Relaxed structures: Fm-3m SrF2(110) on I-42d CuBSe2(101)

4 cells of SrF2(110) on 3 of CuBSe2(101), with [1-11] along [1-3-1]; the film is strained by −3.1% and −4.8% in the plane and +3.5% along its normal. The learned potential PET-MAD placed the film on the substrate, for up to three pairs of terminations. DFT then relaxed up to 6 Å on each side of the interface, with the rest of the substrate held and the rest of the film rigid, and the same atoms of each slab alone.

The interface (24 B, 24 Cu, 72 F, 48 Se and 36 Sr atoms), relaxed in r2SCAN+rVV10:
204
Lattice="7.91 5.4954 0 -7.91 5.4954 0 0 0 50.4" pbc="T T F"
Se -3.314 2.655 6.857
Se 1.959 2.655 6.857
Se -0.678 8.151 6.857
Cu 0.083 1.523 7.127
Cu -2.554 7.018 7.127
Cu 2.72 7.018 7.127
Cu -5.023 3.924 7.909
Cu 0.25 3.924 7.909
Cu 5.524 3.924 7.909
Se -4.029 6.006 8.459
Se 1.244 6.006 8.459
Se 6.517 6.006 8.459
B -2.696 2.156 8.758
B 2.577 2.156 8.758
B -0.06 7.652 8.758
Se -1.565 3.82 9.386
Se 3.709 3.82 9.386
Se 1.072 9.315 9.386
B 0.003 0.025 9.956
B -2.634 5.52 9.956
B 2.639 5.52 9.956
Se 1.303 1.599 10.322
Se -1.333 7.095 10.322
Se 3.94 7.095 10.322
Cu -0.002 3.41 11.112
Cu -2.639 8.906 11.112
Cu 2.634 8.906 11.112
Se -3.711 5.089 11.687
Se 1.562 5.089 11.687
Se 6.835 5.089 11.687
Cu -5.273 6.781 12.262
Cu 0 6.781 12.262
Cu 5.273 6.781 12.262
Se -1.318 3.092 13.054
Se 3.955 3.092 13.054
Se 1.318 8.588 13.054
B -2.637 4.666 13.418
B 2.637 4.666 13.418
B 0 10.161 13.418
Se 1.075 0.86 13.997
Se -1.562 6.356 13.997
Se 3.712 6.356 13.997
B 0 2.55 14.575
B -2.637 8.046 14.575
B 2.637 8.046 14.575
Se -3.955 4.124 14.94
Se 1.318 4.124 14.94
Se -1.318 9.619 14.94
Cu -5.273 5.931 15.732
Cu 0 5.931 15.732
Cu 5.273 5.931 15.732
Se -1.075 2.125 16.31
Se -3.712 7.621 16.31
Se 1.562 7.621 16.31
Cu -2.637 3.815 16.889
Cu 2.637 3.815 16.889
Cu 0 9.311 16.889
Se -6.592 5.622 17.68
Se -1.318 5.622 17.68
Se 3.955 5.622 17.68
B 0 1.7 18.045
B -2.637 7.196 18.045
B 2.637 7.196 18.045
Se -4.198 3.39 18.624
Se 1.075 3.39 18.624
Se -1.562 8.886 18.624
B -5.286 5.086 19.203
B -0.014 5.079 19.186
B 5.273 5.093 19.202
Se -1.312 1.155 19.581
Se -3.961 6.648 19.566
Se 1.305 6.649 19.567
Cu 2.677 2.982 20.315
Cu -2.659 2.942 20.42
Cu -0.006 8.455 20.42
Se -6.348 4.686 20.941
Se -1.086 4.678 20.898
Se 4.2 4.676 20.921
Cu 2.569 6.277 21.538
Cu -0.011 0.868 21.573
Cu -2.752 6.243 21.553
Se 1.328 2.7 22.207
Se -1.448 8.088 22.246
Se 3.838 8.108 22.281
B -0.002 4.26 22.607
B -5.284 4.326 22.705
B 5.247 4.284 22.666
B -2.34 2.247 23.109
B 0.237 7.752 23.146
Se -4.204 5.928 23.385
Se 1.042 5.917 23.351
Se 6.355 5.915 23.354
B 2.618 2.249 23.765
Se -1.32 3.65 24.043
Se 1.264 9.164 24.091
Se 4.017 3.74 24.183
F 1.927 2.064 24.964
Sr 0.548 0.555 26.569
Sr -2.991 6.043 26.557
F -1.108 7.462 26.605
F -1.35 1.942 26.734
F 6.587 4.678 26.657
Sr 4.642 6.039 26.721
F 2.783 7.525 26.669
F 2.687 4.576 26.795
F -1.085 4.74 26.776
F -5.171 5.206 26.829
Sr 0.846 6.113 26.753
F -3.301 7.438 28.545
F 0.86 1.937 28.582
Sr -1.198 3.331 28.721
F -3.127 4.791 28.703
Sr -1.242 8.824 28.666
Sr 2.746 8.945 28.661
F 0.685 10.279 28.695
F 0.766 4.788 28.844
F 4.71 4.771 28.809
F 0.79 7.479 28.765
F 4.678 7.455 28.775
Sr 2.728 3.414 28.872
Sr 0.755 0.6 30.822
F -1.178 2.032 30.833
F -5.172 4.72 30.814
F 6.691 4.702 30.836
Sr -3.194 6.104 30.823
F -1.262 7.535 30.806
F 2.735 7.564 30.838
F 2.736 2.024 30.866
F -1.223 4.711 30.857
F 2.738 4.74 30.893
Sr 0.75 6.159 30.871
Sr 4.722 6.151 30.865
F 0.758 1.972 32.951
Sr -1.219 3.382 32.95
Sr 2.736 3.382 32.95
F -3.197 4.792 32.95
F 0.758 4.792 32.95
F 4.713 4.792 32.95
F -3.197 7.468 32.951
F 0.758 7.468 32.951
F 4.713 7.468 32.951
Sr -1.219 8.878 32.95
Sr 2.736 8.878 32.95
F 0.758 10.287 32.95
Sr 0.758 0.635 35.064
F -1.219 2.044 35.064
F 2.736 2.044 35.064
F -5.174 4.72 35.064
F -1.219 4.72 35.064
F 2.736 4.72 35.064
F 6.691 4.72 35.064
Sr -3.197 6.13 35.064
Sr 0.758 6.13 35.064
Sr 4.713 6.13 35.064
F -1.219 7.539 35.064
F 2.736 7.539 35.064
F 0.758 1.972 37.178
Sr -1.219 3.382 37.177
Sr 2.736 3.382 37.177
F -3.197 4.792 37.177
F 0.758 4.792 37.177
F 4.713 4.792 37.177
F -3.197 7.468 37.178
F 0.758 7.468 37.178
F 4.713 7.468 37.178
Sr -1.219 8.878 37.177
Sr 2.736 8.878 37.177
F 0.758 10.287 37.177
Sr 0.758 0.635 39.274
F -1.219 2.049 39.299
F 2.736 2.049 39.299
F -5.174 4.713 39.3
F -1.219 4.713 39.3
F 2.736 4.713 39.3
F 6.691 4.714 39.3
Sr -3.197 6.13 39.274
Sr 0.758 6.13 39.274
Sr 4.713 6.13 39.274
F -1.219 7.544 39.299
F 2.736 7.544 39.299
F 0.759 1.97 41.386
F -3.196 4.793 41.387
F 0.759 4.793 41.387
F 4.714 4.793 41.387
F -3.196 7.465 41.386
F 0.759 7.465 41.386
F 4.714 7.465 41.386
F 0.759 10.288 41.387
Sr -1.22 3.382 41.454
Sr 2.735 3.382 41.454
Sr -1.22 8.877 41.454
Sr 2.735 8.877 41.454
Sr 0.759 0.633 43.39
Sr -3.196 6.128 43.39
Sr 0.759 6.128 43.39
Sr 4.714 6.128 43.39
F -1.218 1.988 43.509
F 2.737 1.988 43.509
F -5.172 4.771 43.519
F -1.217 4.771 43.519
F 2.737 4.771 43.519
F 6.692 4.771 43.519
F -1.218 7.483 43.509
F 2.737 7.484 43.509

The strained slab of Fm-3m SrF2(110) alone (72 F and 36 Sr atoms), relaxed in r2SCAN+rVV10:
108
Lattice="7.91 5.4954 0 -7.91 5.4954 0 0 0 30.24" pbc="T T F"
F -1.216 1.994 6.672
F 2.739 1.994 6.672
F -5.171 4.778 6.666
F -1.216 4.778 6.666
F 2.739 4.778 6.666
F 6.694 4.778 6.666
F -1.216 7.489 6.672
F 2.739 7.489 6.672
Sr 0.761 0.639 6.792
Sr -3.194 6.135 6.792
Sr 0.761 6.135 6.792
Sr 4.716 6.135 6.792
Sr -1.218 3.388 8.73
Sr 2.737 3.389 8.73
Sr -1.218 8.884 8.73
Sr 2.737 8.884 8.73
F 0.76 1.976 8.797
F -3.195 4.8 8.797
F 0.76 4.8 8.797
F 4.715 4.8 8.797
F -3.195 7.472 8.797
F 0.76 7.472 8.797
F 4.715 7.472 8.797
F 0.76 10.296 8.797
Sr 0.759 0.641 10.908
F -1.217 2.055 10.885
F 2.738 2.055 10.885
F -5.172 4.72 10.884
F -1.217 4.72 10.884
F 2.738 4.72 10.884
F 6.693 4.72 10.884
Sr -3.196 6.136 10.908
Sr 0.759 6.136 10.908
Sr 4.714 6.136 10.908
F -1.217 7.551 10.885
F 2.738 7.551 10.885
F 0.76 1.979 13.006
Sr -1.218 3.389 13.006
Sr 2.737 3.389 13.006
F -3.195 4.798 13.006
F 0.76 4.798 13.006
F 4.715 4.798 13.006
F -3.195 7.474 13.006
F 0.76 7.474 13.006
F 4.715 7.474 13.006
Sr -1.218 8.884 13.006
Sr 2.737 8.884 13.006
F 0.76 10.293 13.006
Sr 0.76 0.641 15.119
F -1.218 2.05 15.119
F 2.737 2.05 15.119
F -5.173 4.726 15.12
F -1.218 4.726 15.12
F 2.737 4.726 15.12
F 6.692 4.726 15.12
Sr -3.195 6.136 15.119
Sr 0.76 6.136 15.119
Sr 4.715 6.136 15.119
F -1.218 7.545 15.119
F 2.737 7.545 15.119
F 0.76 1.979 17.233
Sr -1.218 3.389 17.233
Sr 2.737 3.389 17.233
F -3.195 4.798 17.233
F 0.76 4.798 17.233
F 4.715 4.798 17.233
F -3.195 7.474 17.233
F 0.76 7.474 17.233
F 4.715 7.474 17.233
Sr -1.218 8.884 17.233
Sr 2.737 8.884 17.233
F 0.76 10.293 17.233
Sr 0.759 0.641 19.33
Sr -3.195 6.136 19.33
Sr 0.759 6.136 19.33
Sr 4.714 6.136 19.33
F -1.217 2.055 19.354
F 2.738 2.055 19.354
F -5.172 4.72 19.356
F -1.217 4.72 19.356
F 2.738 4.72 19.356
F 6.693 4.72 19.356
F -1.217 7.551 19.354
F 2.738 7.551 19.354
F 0.76 1.976 21.441
F -3.195 4.799 21.442
F 0.76 4.799 21.442
F 4.715 4.799 21.442
F -3.195 7.471 21.441
F 0.76 7.471 21.441
F 4.715 7.471 21.441
F 0.76 10.295 21.442
Sr -1.218 3.388 21.51
Sr 2.737 3.388 21.51
Sr -1.218 8.883 21.51
Sr 2.737 8.883 21.51
Sr 0.761 0.639 23.446
Sr -3.194 6.134 23.446
Sr 0.761 6.134 23.446
Sr 4.716 6.134 23.446
F -1.216 1.994 23.565
F 2.739 1.994 23.565
F -5.171 4.777 23.574
F -1.216 4.777 23.574
F 2.739 4.777 23.574
F 6.694 4.777 23.574
F -1.216 7.49 23.565
F 2.739 7.49 23.565

The interface (24 B, 24 Cu, 72 F, 48 Se and 36 Sr atoms), relaxed in r2SCAN+rVV10:
204
Lattice="7.91 5.4954 0 -7.91 5.4954 0 0 0 50.4" pbc="T T F"
Se -3.991 6.02 7.006
Se 1.282 6.02 7.006
Se 6.555 6.02 7.006
Se -1.547 3.812 7.704
Se 3.727 3.812 7.704
Se 1.09 9.307 7.704
B -2.347 1.992 7.89
B -4.984 7.487 7.89
B 0.29 7.487 7.89
B -2.644 5.412 8.424
B 2.629 5.412 8.424
B -0.008 10.907 8.424
Se 1.237 1.632 8.819
Se -1.399 7.128 8.819
Se 3.874 7.128 8.819
Cu -0.058 3.471 9.552
Cu -2.695 8.966 9.552
Cu 2.579 8.966 9.552
Se -3.705 5.069 10.178
Se 1.568 5.069 10.178
Se 6.841 5.069 10.178
Cu -5.27 6.785 10.711
Cu 0.004 6.785 10.711
Cu 5.277 6.785 10.711
Se -1.321 3.096 11.527
Se 3.953 3.096 11.527
Se 1.316 8.592 11.527
B -2.639 4.658 11.903
B 2.634 4.658 11.903
B -0.002 10.153 11.903
Se 1.075 0.86 12.471
Se -1.562 6.356 12.471
Se 3.712 6.356 12.471
B 0 2.55 13.049
B -2.637 8.046 13.049
B 2.637 8.046 13.049
Se -3.955 4.124 13.414
Se 1.318 4.124 13.414
Se -1.318 9.619 13.414
Cu -5.273 5.931 14.206
Cu 0 5.931 14.206
Cu 5.273 5.931 14.206
Se -1.075 2.125 14.784
Se -3.712 7.621 14.784
Se 1.562 7.621 14.784
Cu -2.637 3.815 15.362
Cu 2.637 3.815 15.362
Cu 0 9.311 15.362
Se -6.592 5.622 16.154
Se -1.318 5.622 16.154
Se 3.955 5.622 16.154
B 0 1.7 16.519
B -2.637 7.196 16.519
B 2.637 7.196 16.519
Se -4.198 3.39 17.097
Se 1.075 3.39 17.097
Se -1.562 8.886 17.097
B -5.273 5.08 17.676
B 0 5.08 17.676
B 5.273 5.08 17.676
Se -1.318 1.158 18.04
Se -3.955 6.654 18.04
Se 1.318 6.654 18.04
Cu -2.637 2.965 18.832
Cu 2.637 2.965 18.832
Cu 0 8.461 18.832
Se -6.355 4.649 19.402
Se -1.071 4.648 19.422
Se 4.19 4.669 19.417
Cu 0.004 0.837 19.981
Cu -2.66 6.3 19.99
Cu 2.582 6.317 20.042
Se -1.356 8.136 20.718
Se 1.305 2.662 20.751
Se 3.936 8.137 20.754
B -5.283 4.211 21.134
B 5.282 4.204 21.139
B 0.008 4.218 21.166
Se -4.224 5.898 21.696
Se 6.364 5.908 21.696
Se 1.013 5.932 21.779
B -2.677 2.086 22.278
B 2.608 2.13 22.255
B -0.184 7.623 22.32
Se 1.203 9.225 22.644
Se 3.984 3.648 22.659
Se -1.355 3.679 22.68
Cu 2.934 5.727 23.058
Cu 0.246 0.394 23.196
Cu -2.426 5.775 23.158
Cu 2.652 8.106 23.933
Se 1.952 1.731 24.131
Se 4.599 7.071 24.148
Se -0.904 7.262 24.175
Cu -0.049 2.805 24.352
Cu -3.138 7.814 24.605
F 4.2 3.51 26.24
F 0.093 3.519 26.271
F -3.728 6.406 26.432
F 0.182 0.857 26.517
Sr 2.171 4.945 26.507
Sr 6.174 4.958 26.522
F -3.778 3.623 26.607
Sr -5.729 4.979 26.568
Sr -1.813 4.983 26.57
F 0.252 9.096 26.561
F 0.223 6.185 26.772
F 4.136 6.178 26.774
F 2.169 3.632 28.504
Sr 0.195 2.212 28.559
F -1.74 3.644 28.597
F -5.716 6.321 28.591
F -1.824 6.319 28.621
F 6.167 6.302 28.616
Sr -3.755 7.731 28.554
Sr 0.208 7.724 28.597
Sr 4.157 7.717 28.612
F -1.807 9.14 28.565
F 2.181 9.148 28.644
F 2.182 6.301 28.651
F 0.209 0.9 30.692
F -3.743 3.575 30.72
F 0.215 3.562 30.683
F 4.147 3.564 30.673
Sr -5.727 4.981 30.719
Sr -1.772 4.981 30.714
Sr 2.178 4.981 30.706
Sr 6.135 4.978 30.708
F -3.756 6.402 30.692
F 0.196 6.388 30.721
F 4.164 6.384 30.729
F 0.194 9.07 30.714
Sr 0.204 2.233 32.812
F -1.773 3.642 32.812
F 2.182 3.642 32.812
F -5.728 6.318 32.812
F -1.773 6.319 32.812
F 2.182 6.319 32.812
F 6.137 6.319 32.812
Sr -3.751 7.728 32.812
Sr 0.204 7.729 32.812
Sr 4.159 7.729 32.812
F -1.773 9.138 32.812
F 2.182 9.138 32.812
F 0.205 0.895 34.925
F -3.75 3.571 34.925
F 0.205 3.571 34.925
F 4.16 3.571 34.925
Sr -5.728 4.981 34.925
Sr -1.773 4.981 34.925
Sr 2.182 4.981 34.925
Sr 6.137 4.981 34.925
F -3.75 6.39 34.925
F 0.205 6.39 34.925
F 4.159 6.39 34.925
F 0.205 9.066 34.925
Sr 0.204 2.233 37.039
F -1.773 3.642 37.038
F 2.182 3.642 37.038
F -5.728 6.318 37.039
F -1.773 6.319 37.039
F 2.182 6.319 37.039
F 6.137 6.319 37.039
Sr -3.751 7.728 37.039
Sr 0.204 7.729 37.039
Sr 4.159 7.729 37.039
F -1.773 9.138 37.038
F 2.182 9.138 37.038
Sr -5.728 4.981 39.136
Sr -1.773 4.981 39.136
Sr 2.182 4.981 39.136
Sr 6.137 4.981 39.136
F 0.205 0.9 39.16
F -3.75 3.564 39.162
F 0.205 3.564 39.162
F 4.16 3.564 39.162
F -3.75 6.395 39.16
F 0.205 6.395 39.16
F 4.16 6.395 39.16
F 0.205 9.059 39.162
F -1.772 3.644 41.248
F 2.182 3.644 41.248
F -5.727 6.316 41.247
F -1.772 6.316 41.247
F 2.182 6.316 41.247
F 6.137 6.316 41.247
F -1.773 9.139 41.248
F 2.183 9.139 41.248
Sr 0.204 2.232 41.316
Sr -3.751 7.728 41.316
Sr 0.204 7.728 41.316
Sr 4.159 7.728 41.316
Sr -5.727 4.979 43.251
Sr -1.772 4.979 43.251
Sr 2.183 4.979 43.251
Sr 6.138 4.979 43.251
F 0.206 0.839 43.37
F -3.749 3.622 43.38
F 0.206 3.622 43.38
F 4.161 3.622 43.38
F -3.749 6.334 43.37
F 0.206 6.334 43.37
F 4.161 6.334 43.37
F 0.206 9.117 43.38
